Relaxed structures: I4/mmm In(001) on P4/nmm HfSiS(001)

9 cells of In(001) on 8 of HfSiS(001), with [010] along [110]; the film is strained by +0.2% and +0.2% in the plane and −0.1% along its normal. The learned potential PET-MAD placed the film on the substrate, for up to three pairs of terminations. DFT then relaxed up to 6 Å on each side of the interface, with the rest of the substrate held and the rest of the film rigid, and the same atoms of each slab alone.

The strained slab of I4/mmm In(001) alone (In45), relaxed in r2SCAN+rVV10:
45
Lattice="7.0297 7.0297 0 -7.0297 7.0297 0 0 0 23.04" pbc="T T F"
In -0.593 2.351 6.644
In -2.928 4.699 6.644
In 1.744 4.701 6.642
In -5.277 7.04 6.645
In -0.595 7.048 6.644
In 4.092 7.038 6.647
In -2.942 9.389 6.644
In 1.754 9.384 6.645
In -0.593 11.724 6.645
In 1.741 2.363 9.12
In -0.599 4.706 9.12
In 4.084 4.704 9.121
In 1.742 7.048 9.121
In 6.433 7.042 9.12
In -2.94 7.054 9.121
In -0.597 9.395 9.12
In 4.091 9.389 9.121
In 1.752 11.734 9.119
In -0.605 2.375 11.515
In -2.949 4.718 11.515
In 1.738 4.718 11.515
In -5.292 7.061 11.515
In -0.605 7.061 11.515
In 4.081 7.061 11.515
In -2.949 9.404 11.515
In 1.738 9.404 11.515
In -0.605 11.747 11.515
In 1.739 2.369 13.868
In -0.604 4.712 13.868
In 4.082 4.713 13.868
In -2.948 7.056 13.868
In 1.739 7.056 13.868
In 6.425 7.056 13.868
In -0.604 9.399 13.868
In 4.082 9.399 13.868
In 1.739 11.742 13.868
In -0.604 2.373 16.222
In -2.947 4.717 16.222
In 1.739 4.717 16.222
In -5.291 7.06 16.222
In -0.604 7.06 16.222
In 4.082 7.06 16.222
In -2.947 9.403 16.222
In 1.739 9.403 16.222
In -0.604 11.746 16.222
